Relaxed structures from a DFT study of Zn at the (11-21)[1-100] symmetric tilt grain boundary in hcp Ru

They can include metastable forms and reference structures, such as a clean host or a free molecule. Learned potentials proposed many of the starting structures, and made any amorphous part.

A slab (Ru159Zn, net moment 1.1 μB), relaxed in r2SCAN with the first 28 atoms held:
160
Lattice="9.3673 0 0 -4.6836 8.9433 0 0 0 37.85" pbc="T T F"
Ru 1.324 0.808 16.659
Ru 6.008 0.808 16.659
Ru -1.018 5.279 16.659
Ru 3.666 5.279 16.659
Ru -0.171 2.824 17.26
Ru 4.512 2.824 17.26
Ru -2.513 7.295 17.26
Ru 2.17 7.295 17.26
Ru 3.639 0.375 17.881
Ru 8.323 0.375 17.881
Ru 1.298 4.847 17.881
Ru 5.981 4.847 17.881
Ru 2.342 2.521 18.608
Ru 7.025 2.521 18.608
Ru 0 6.993 18.608
Ru 4.683 6.993 18.608
Ru 1.017 0.392 19.326
Ru 5.701 0.392 19.326
Ru -1.324 4.863 19.326
Ru 3.359 4.863 19.326
Ru 0.151 2.844 19.934
Ru 4.834 2.844 19.934
Ru -2.191 7.316 19.934
Ru 2.492 7.316 19.934
Ru 3.34 0.829 20.549
Ru 8.024 0.829 20.549
Ru 0.998 5.301 20.549
Ru 5.682 5.301 20.549
Zn 1.345 4.037 6.449
Ru 6.048 4.052 6.48
Ru -0.973 8.516 6.497
Ru 3.729 8.534 6.486
Ru 6.831 1.601 7.04
Ru 2.158 1.609 7.053
Ru -0.191 6.111 7.067
Ru 4.49 6.115 7.064
Ru -0.996 3.666 7.646
Ru 3.747 3.681 7.629
Ru -3.294 8.134 7.624
Ru 1.373 8.132 7.605
Ru -0.18 1.217 8.244
Ru 4.504 1.207 8.225
Ru -2.522 5.693 8.224
Ru 2.169 5.724 8.245
Ru 6.026 3.26 8.889
Ru -0.993 7.725 8.924
Ru 3.692 7.74 8.927
Ru 1.341 3.239 8.957
Ru 2.139 0.812 9.538
Ru 6.818 0.819 9.541
Ru 4.489 5.297 9.548
Ru -0.196 5.281 9.55
Ru -0.98 2.841 10.194
Ru 3.705 2.85 10.188
Ru -3.318 7.31 10.202
Ru 1.364 7.314 10.204
Ru -0.197 0.406 10.845
Ru 4.487 0.396 10.838
Ru -2.541 4.877 10.839
Ru 2.146 4.887 10.837
Ru 1.369 2.443 11.476
Ru 6.047 2.435 11.503
Ru -0.979 6.9 11.498
Ru 3.705 6.908 11.501
Ru 2.148 0.002 12.135
Ru -0.194 4.467 12.13
Ru 4.489 4.464 12.13
Ru 2.148 8.942 12.132
Ru -0.983 2.031 12.769
Ru 3.706 2.031 12.766
Ru -3.323 6.501 12.768
Ru 1.362 6.502 12.768
Ru 2.146 4.06 13.413
Ru 6.83 4.063 13.413
Ru -0.196 8.533 13.411
Ru 4.49 8.536 13.413
Ru 1.363 1.622 14.064
Ru 6.047 1.619 14.062
Ru -0.978 6.091 14.066
Ru 3.706 6.091 14.066
Ru -0.199 3.649 14.713
Ru 4.485 3.651 14.715
Ru -2.541 8.123 14.714
Ru 2.143 8.124 14.717
Ru 3.702 1.199 15.352
Ru 8.385 1.199 15.353
Ru 1.359 5.669 15.354
Ru 6.043 5.669 15.355
Ru 2.177 3.227 15.993
Ru 6.861 3.226 15.995
Ru -0.165 7.698 15.995
Ru 4.519 7.699 15.996
Ru 2.49 3.248 21.212
Ru 7.174 3.247 21.212
Ru 0.148 7.72 21.212
Ru 4.832 7.719 21.213
Ru -1.38 5.693 21.85
Ru 3.304 5.693 21.85
Ru 0.961 1.222 21.85
Ru 5.645 1.222 21.85
Ru 0.177 3.672 22.487
Ru 4.861 3.672 22.487
Ru -2.165 8.143 22.487
Ru 2.519 8.143 22.487
Ru 3.298 1.64 23.141
Ru 7.982 1.64 23.141
Ru 0.957 6.112 23.141
Ru 5.64 6.111 23.141
Ru 2.517 4.081 23.789
Ru 7.201 4.081 23.788
Ru 0.175 8.552 23.789
Ru 4.859 8.552 23.789
Ru 0.957 2.053 24.435
Ru 5.641 2.053 24.435
Ru -1.385 6.524 24.435
Ru 3.299 6.524 24.435
Ru 2.515 0.02 25.076
Ru 7.198 0.02 25.076
Ru 0.173 4.492 25.076
Ru 4.857 4.492 25.076
Ru 3.3 2.456 25.716
Ru 7.984 2.456 25.716
Ru 0.958 6.927 25.716
Ru 5.642 6.927 25.716
Ru 0.176 0.423 26.352
Ru 4.86 0.423 26.352
Ru -2.165 4.895 26.352
Ru 2.518 4.895 26.352
Ru 0.956 2.869 27.009
Ru 5.639 2.869 27.009
Ru -1.386 7.34 27.009
Ru 3.298 7.34 27.009
Ru 2.519 0.831 27.65
Ru 7.203 0.831 27.65
Ru 0.178 5.302 27.65
Ru 4.861 5.302 27.65
Ru -1.39 3.28 28.303
Ru 3.294 3.28 28.303
Ru -3.732 7.751 28.303
Ru 0.952 7.751 28.303
Ru 0.162 1.251 28.927
Ru 4.846 1.25 28.927
Ru -2.179 5.722 28.927
Ru 2.504 5.722 28.927
Ru 0.976 3.681 29.625
Ru 5.66 3.681 29.625
Ru -1.366 8.153 29.625
Ru 3.318 8.153 29.625
Ru 2.541 1.669 30.234
Ru 7.225 1.669 30.234
Ru 0.2 6.141 30.234
Ru 4.883 6.141 30.234
Ru -1.375 4.093 30.792
Ru 3.309 4.093 30.792
Ru -3.717 8.565 30.792
Ru 0.967 8.565 30.792
Ru 0.183 2.039 31.358
Ru 4.867 2.039 31.358
Ru -2.159 6.51 31.358
Ru 2.525 6.511 31.358
